Relaxed structures from a DFT study of interstitial Co in CoSi2 (Fm-3m)

They can include metastable forms and reference structures, such as a clean host or a free molecule. Learned potentials proposed many of the starting structures, and made any amorphous part.

A periodic cell (32 Co and 64 Si atoms), relaxed in r2SCAN:
96
Lattice="0 10.6311 0 0 0 10.6311 10.6311 0 0" pbc="T T T"
Co 0 0 0
Co 5.316 0 0
Co 2.658 2.658 0
Co 7.973 2.658 0
Co 0 5.316 0
Co 5.316 5.316 0
Co 2.658 7.973 0
Co 7.973 7.973 0
Si 1.329 1.329 1.329
Si 3.987 1.329 1.329
Si 6.644 1.329 1.329
Si 9.302 1.329 1.329
Si 1.329 3.987 1.329
Si 3.987 3.987 1.329
Si 6.644 3.987 1.329
Si 9.302 3.987 1.329
Si 1.329 6.644 1.329
Si 3.987 6.644 1.329
Si 6.644 6.644 1.329
Si 9.302 6.644 1.329
Si 1.329 9.302 1.329
Si 3.987 9.302 1.329
Si 6.644 9.302 1.329
Si 9.302 9.302 1.329
Co 2.658 0 2.658
Co 7.973 0 2.658
Co 0 2.658 2.658
Co 5.316 2.658 2.658
Co 2.658 5.316 2.658
Co 7.973 5.316 2.658
Co 0 7.973 2.658
Co 5.316 7.973 2.658
Si 1.329 1.329 3.987
Si 3.987 1.329 3.987
Si 6.644 1.329 3.987
Si 9.302 1.329 3.987
Si 1.329 3.987 3.987
Si 3.987 3.987 3.987
Si 6.644 3.987 3.987
Si 9.302 3.987 3.987
Si 1.329 6.644 3.987
Si 3.987 6.644 3.987
Si 6.644 6.644 3.987
Si 9.302 6.644 3.987
Si 1.329 9.302 3.987
Si 3.987 9.302 3.987
Si 6.644 9.302 3.987
Si 9.302 9.302 3.987
Co 0 0 5.316
Co 5.316 0 5.316
Co 2.658 2.658 5.316
Co 7.973 2.658 5.316
Co 0 5.316 5.316
Co 5.316 5.316 5.316
Co 2.658 7.973 5.316
Co 7.973 7.973 5.316
Si 1.329 1.329 6.644
Si 3.987 1.329 6.644
Si 6.644 1.329 6.644
Si 9.302 1.329 6.644
Si 1.329 3.987 6.644
Si 3.987 3.987 6.644
Si 6.644 3.987 6.644
Si 9.302 3.987 6.644
Si 1.329 6.644 6.644
Si 3.987 6.644 6.644
Si 6.644 6.644 6.644
Si 9.302 6.644 6.644
Si 1.329 9.302 6.644
Si 3.987 9.302 6.644
Si 6.644 9.302 6.644
Si 9.302 9.302 6.644
Co 2.658 0 7.973
Co 7.973 0 7.973
Co 0 2.658 7.973
Co 5.316 2.658 7.973
Co 2.658 5.316 7.973
Co 7.973 5.316 7.973
Co 0 7.973 7.973
Co 5.316 7.973 7.973
Si 1.329 1.329 9.302
Si 3.987 1.329 9.302
Si 6.644 1.329 9.302
Si 9.302 1.329 9.302
Si 1.329 3.987 9.302
Si 3.987 3.987 9.302
Si 6.644 3.987 9.302
Si 9.302 3.987 9.302
Si 1.329 6.644 9.302
Si 3.987 6.644 9.302
Si 6.644 6.644 9.302
Si 9.302 6.644 9.302
Si 1.329 9.302 9.302
Si 3.987 9.302 9.302
Si 6.644 9.302 9.302
Si 9.302 9.302 9.302

A periodic cell (33 Co and 64 Si atoms), relaxed in r2SCAN:
97
Lattice="0 10.6311 0 0 0 10.6311 10.6311 0 0" pbc="T T T"
Co 7.895 2.656 -0.001
Co 5.315 5.236 -0.001
Si 1.336 1.331 1.324
Si 9.294 1.331 1.324
Si 1.336 3.981 1.324
Si 9.294 3.981 1.324
Si 1.324 6.647 1.321
Si 3.99 6.635 1.324
Si 6.64 6.635 1.324
Si 9.306 6.647 1.321
Si 1.324 9.296 1.321
Si 3.99 9.308 1.324
Si 6.64 9.308 1.324
Si 9.306 9.296 1.321
Si 3.921 1.262 1.393
Si 6.709 1.262 1.393
Si 3.921 4.05 1.393
Si 6.709 4.05 1.393
Co 0 2.656 2.639
Co 5.315 2.656 2.579
Co 5.315 7.972 2.639
Co 2.633 5.338 2.681
Co 7.997 5.338 2.681
Co 0 7.971 2.65
Co 2.633 10.605 2.681
Co 7.997 10.605 2.681
Si 1.324 1.335 3.99
Si 3.99 1.331 3.978
Si 6.64 1.331 3.978
Si 9.306 1.335 3.99
Si 1.324 3.978 3.99
Si 3.99 3.981 3.978
Si 6.64 3.981 3.978
Si 9.306 3.978 3.99
Si 3.994 6.647 3.99
Si 6.637 6.647 3.99
Si 1.317 6.654 3.997
Si 9.313 6.654 3.997
Si 1.317 9.289 3.997
Si 3.994 9.296 3.99
Si 6.637 9.296 3.99
Si 9.313 9.289 3.997
Co 0 0.005 5.314
Co 5.315 0.016 5.315
Co 2.675 2.656 5.315
Co 7.955 2.656 5.314
Co 0 5.307 5.315
Co 5.315 5.296 5.315
Co 2.664 7.971 5.315
Co 7.966 7.972 5.315
Si 1.324 1.335 6.639
Si 9.306 1.335 6.639
Si 1.324 3.978 6.639
Si 9.306 3.978 6.639
Si 3.994 6.647 6.639
Si 6.637 6.647 6.639
Si 1.317 6.654 6.632
Si 9.313 6.654 6.632
Si 1.317 9.289 6.632
Si 3.993 9.296 6.639
Si 6.637 9.296 6.639
Si 9.313 9.289 6.632
Si 3.99 1.331 6.651
Si 6.64 1.331 6.651
Si 3.99 3.981 6.651
Si 6.64 3.981 6.651
Co 2.633 5.338 7.948
Co 7.997 5.338 7.948
Co 2.633 10.605 7.948
Co 7.997 10.605 7.948
Co -0.001 2.656 7.99
Co 5.315 2.656 8.05
Co -0.001 7.972 7.979
Co 5.315 7.972 7.99
Si 3.921 1.262 9.236
Si 6.709 1.262 9.236
Si 3.921 4.05 9.236
Si 6.709 4.05 9.236
Si 1.336 1.331 9.305
Si 9.294 1.331 9.305
Si 1.336 3.981 9.305
Si 9.294 3.981 9.305
Si 1.324 6.647 9.308
Si 3.99 6.635 9.305
Si 6.64 6.635 9.305
Si 9.306 6.647 9.308
Si 1.324 9.296 9.308
Si 3.99 9.308 9.305
Si 6.64 9.308 9.305
Si 9.306 9.296 9.308
Co 0 0.016 10.63
Co 5.315 0.076 10.63
Co 2.735 2.656 10.63
Co 5.315 2.656 10.63
Co -0.001 5.296 10.63
Co 2.675 7.972 10.63
Co 7.955 7.972 10.63

A periodic cell (33 Co and 64 Si atoms), relaxed in r2SCAN:
97
Lattice="0 10.6311 0 0 0 10.6311 10.6311 0 0" pbc="T T T"
Si 6.646 6.644 1.325
Si 9.307 6.644 1.325
Si 1.316 6.652 1.317
Si 4.005 6.652 1.317
Si 1.316 9.291 1.317
Si 4.005 9.291 1.317
Si 6.646 9.3 1.325
Si 9.307 9.3 1.325
Si 1.315 1.23 1.424
Si 4.006 1.23 1.424
Si 6.718 1.271 1.383
Si 9.234 1.272 1.382
Si 6.718 4.041 1.383
Si 9.234 4.04 1.382
Si 1.315 4.082 1.424
Si 4.006 4.082 1.424
Co 2.661 0.009 2.645
Co 5.337 2.656 2.581
Co 10.615 2.656 2.581
Co 2.661 5.303 2.645
Co 0.013 7.972 2.64
Co 5.308 7.972 2.64
Co 7.976 5.364 2.706
Co 7.976 10.579 2.706
Si 1.316 1.337 3.994
Si 4.005 1.337 3.994
Si 6.646 1.33 3.986
Si 9.307 1.33 3.986
Si 1.316 3.975 3.994
Si 4.005 3.975 3.994
Si 6.646 3.983 3.986
Si 9.307 3.983 3.986
Si 1.337 6.642 3.984
Si 3.985 6.642 3.984
Si 6.621 6.659 4.001
Si 9.332 6.659 4.001
Si 1.337 9.301 3.984
Si 3.985 9.301 3.984
Si 6.621 9.284 4.001
Si 9.332 9.284 4.001
Co 0.013 0.015 5.314
Co 5.308 0.015 5.314
Co 2.661 2.656 5.314
Co 7.976 2.656 5.314
Co 0.013 5.298 5.314
Co 5.309 5.298 5.314
Co 2.661 7.972 5.314
Co 7.976 7.972 5.314
Si 1.316 1.337 6.633
Si 4.005 1.337 6.633
Si 6.646 1.33 6.642
Si 9.307 1.33 6.642
Si 1.316 3.975 6.633
Si 4.005 3.975 6.633
Si 6.646 3.983 6.642
Si 9.307 3.983 6.642
Si 1.337 6.642 6.643
Si 3.985 6.642 6.643
Si 6.621 6.659 6.627
Si 9.332 6.659 6.627
Si 1.337 9.301 6.643
Si 3.985 9.301 6.643
Si 6.621 9.284 6.627
Si 9.332 9.285 6.627
Co 7.976 5.364 7.921
Co 7.976 10.579 7.921
Co 2.661 0.009 7.982
Co 5.337 2.656 8.046
Co 10.616 2.656 8.046
Co 2.661 5.303 7.982
Co 0.013 7.972 7.988
Co 5.308 7.972 7.988
Si 1.315 1.23 9.203
Si 4.006 1.23 9.204
Si 6.718 1.271 9.244
Si 9.234 1.272 9.245
Si 6.718 4.041 9.244
Si 9.234 4.04 9.245
Si 1.315 4.082 9.203
Si 4.006 4.082 9.204
Si 6.646 6.644 9.303
Si 9.307 6.644 9.303
Si 1.316 6.652 9.31
Si 4.005 6.652 9.31
Si 1.316 9.291 9.31
Si 4.005 9.291 9.31
Si 6.646 9.3 9.303
Si 9.307 9.3 9.303
Co 5.337 0.073 10.629
Co 10.615 0.073 10.629
Co 0.266 2.656 10.629
Co 5.059 2.656 10.629
Co 7.974 2.656 10.629
Co 5.337 5.239 10.629
Co 10.615 5.239 10.629
Co 2.661 7.972 10.629
Co 7.976 7.972 10.629

A periodic cell (33 Co and 64 Si atoms), relaxed in r2SCAN:
97
Lattice="0 10.6311 0 0 0 10.6311 10.6311 0 0" pbc="T T T"
Si 1.347 1.321 1.32
Si 9.273 1.356 1.301
Si 1.346 3.985 1.327
Si 1.321 6.641 1.32
Si 3.99 6.64 1.328
Si 1.322 9.309 1.313
Si 3.989 9.31 1.32
Si 6.644 9.284 1.327
Si 9.309 9.282 1.32
Si 3.923 1.256 1.385
Si 6.692 1.269 1.389
Si 9.362 3.94 1.389
Si 6.627 4.004 1.425
Si 3.935 4.052 1.389
Si 6.577 6.695 1.389
Si 9.375 6.708 1.386
Co 0.002 2.633 2.638
Co 5.322 2.637 2.584
Co 7.993 5.309 2.584
Co 7.997 10.626 2.638
Co 2.638 5.334 2.665
Co 0.023 7.995 2.672
Co 5.295 7.992 2.665
Co 2.636 10.607 2.671
Si 1.33 1.328 3.991
Si 3.987 1.325 3.981
Si 6.645 1.321 3.991
Si 9.304 1.325 4
Si 1.323 3.977 3.986
Si 3.992 3.981 3.978
Si 6.643 3.987 3.983
Si 9.309 3.985 3.99
Si 1.322 6.647 4.001
Si 3.991 6.639 3.996
Si 6.648 6.639 3.978
Si 9.305 6.643 3.982
Si 1.33 9.3 4.01
Si 3.983 9.309 4.001
Si 6.652 9.306 3.986
Si 9.302 9.3 3.992
Co 5.323 0.015 5.314
Co 10.625 0.006 5.314
Co 2.673 2.659 5.314
Co 7.957 2.673 5.314
Co 5.333 5.297 5.314
Co 10.615 5.307 5.314
Co 2.665 7.965 5.314
Co 7.971 7.957 5.314
Si 1.33 1.328 6.636
Si 3.987 1.325 6.646
Si 6.645 1.321 6.637
Si 9.304 1.325 6.627
Si 1.324 3.977 6.641
Si 3.992 3.981 6.649
Si 6.643 3.987 6.644
Si 9.309 3.985 6.637
Si 1.322 6.647 6.626
Si 3.991 6.639 6.632
Si 6.649 6.639 6.649
Si 9.305 6.643 6.646
Si 1.33 9.3 6.617
Si 3.983 9.308 6.626
Si 6.652 9.306 6.641
Si 9.302 9.3 6.636
Co 0.003 2.632 7.99
Co 5.322 2.636 8.043
Co 2.638 5.334 7.962
Co 7.994 5.308 8.043
Co 0.023 7.995 7.956
Co 5.295 7.992 7.962
Co 2.635 10.607 7.956
Co 7.998 10.626 7.989
Si 3.923 1.256 9.241
Si 6.692 1.269 9.238
Si 9.362 3.939 9.238
Si 6.627 4.003 9.202
Si 3.935 4.052 9.238
Si 6.578 6.695 9.238
Si 9.375 6.707 9.242
Si 1.348 1.321 9.308
Si 9.273 1.357 9.327
Si 1.346 3.985 9.3
Si 1.32 6.641 9.308
Si 3.99 6.64 9.299
Si 1.322 9.309 9.314
Si 3.989 9.31 9.308
Si 6.645 9.284 9.3
Si 9.309 9.282 9.307
Co 10.598 0.032 10.629
Co 5.353 0.069 10.629
Co 5.377 2.64 10.629
Co 2.744 2.67 10.629
Co 5.379 5.25 10.629
Co 7.99 5.253 10.629
Co 10.561 5.277 10.629
Co 7.96 7.885 10.629
Co 2.669 7.961 10.629
